Relaxed structures: Al0.3125Ga0.6875As/GaP0.6875Sb0.3125 on GaAs(001)

Each layer is strained to the substrate's lattice, and an alloy is one quasirandom cell.

A superlattice of the two layers (Al9As24Ga39P18Sb6), relaxed in r2SCAN:
96
Lattice="7.9917 0 0 0 7.9917 0 0 0 33.8834" pbc="T T T"
Al 0.001 7.983 0.65
Al 3.995 7.973 0.624
Al 0.021 3.994 0.703
Ga 3.961 4.008 0.685
As 1.996 3.998 2.134
As 5.985 3.996 2.083
As 2.005 7.983 2.068
As 5.986 7.986 2.06
Ga 2.005 1.982 3.52
Al 5.986 1.99 3.495
Ga 2.001 6.005 3.526
Ga 5.99 5.995 3.505
As 4.002 1.991 4.937
As 7.984 1.993 4.925
As 4.001 5.998 4.94
As 7.986 5.998 4.935
Ga 0 0.001 6.358
Ga 0.001 3.995 6.352
Ga 3.995 3.996 6.356
Ga 3.996 7.991 6.362
As 1.998 0.004 7.784
As 5.994 0.001 7.779
As 1.997 3.993 7.782
As 5.995 3.995 7.78
Al 1.997 1.998 9.211
Ga 5.993 1.995 9.202
Ga 1.998 5.994 9.202
Ga 5.994 5.997 9.199
As 3.998 1.989 10.633
As 7.988 1.99 10.632
As 4 6.005 10.63
As 7.989 6.002 10.631
Ga 4.01 3.999 12.041
Al 7.971 3.997 12.034
Al 3.999 0 12.076
Al 7.99 0 12.071
As 1.992 3.995 13.42
As 1.997 0.002 13.5
As 5.996 0.003 13.507
As 5.995 3.995 13.49
Ga 2 2.044 14.887
Al 5.992 2.004 14.93
Ga 1.999 5.949 14.878
Ga 5.993 5.989 14.931
As 0.021 2.038 16.335
As 3.974 2.036 16.331
As 0.026 5.958 16.328
As 3.97 5.958 16.326
Ga 0.127 7.989 17.681
Ga 3.862 7.991 17.673
Ga 0.008 4.002 17.832
Ga 3.99 4 17.825
P 2.001 7.988 19.107
Sb 5.986 7.985 19.142
P 2.004 4.006 19.169
P 5.989 4.005 19.184
Ga 1.998 1.978 20.462
Ga 2.01 6.021 20.489
Ga 5.992 2.116 20.608
Ga 5.983 5.878 20.637
P 0.042 1.999 21.848
P 3.951 2 21.858
P 0.045 5.999 21.863
P 3.952 5.995 21.923
Ga 0.13 3.995 23.132
Ga 0.013 0.008 23.216
Ga 3.846 3.961 23.188
Ga 3.986 0.042 23.26
P 1.975 0.026 24.596
P 6.025 0.053 24.595
P 1.961 3.96 24.583
Sb 6.011 3.979 24.63
Ga 1.99 5.966 25.84
Ga 1.89 2.014 25.985
Ga 5.993 6.17 26.007
Ga 6.147 1.862 26.148
P 0.074 1.993 27.548
Sb 0.054 5.996 27.538
Sb 3.937 5.987 27.547
Sb 3.965 1.989 27.555
Ga 0.175 0.13 28.999
Ga 0.009 3.869 29.066
Ga 3.786 7.986 29.143
Ga 4.007 3.981 29.205
Sb 6.011 0.013 30.455
P 1.976 3.963 30.477
P 6.03 3.955 30.49
P 1.945 0.024 30.56
Ga 1.961 5.96 31.83
Ga 1.994 2.022 31.881
Ga 6.03 5.859 31.908
Ga 5.994 2.107 31.964
P 3.976 2.026 33.24
P 0.021 5.957 33.242
P 3.979 5.957 33.175
P 0.019 2.023 33.255
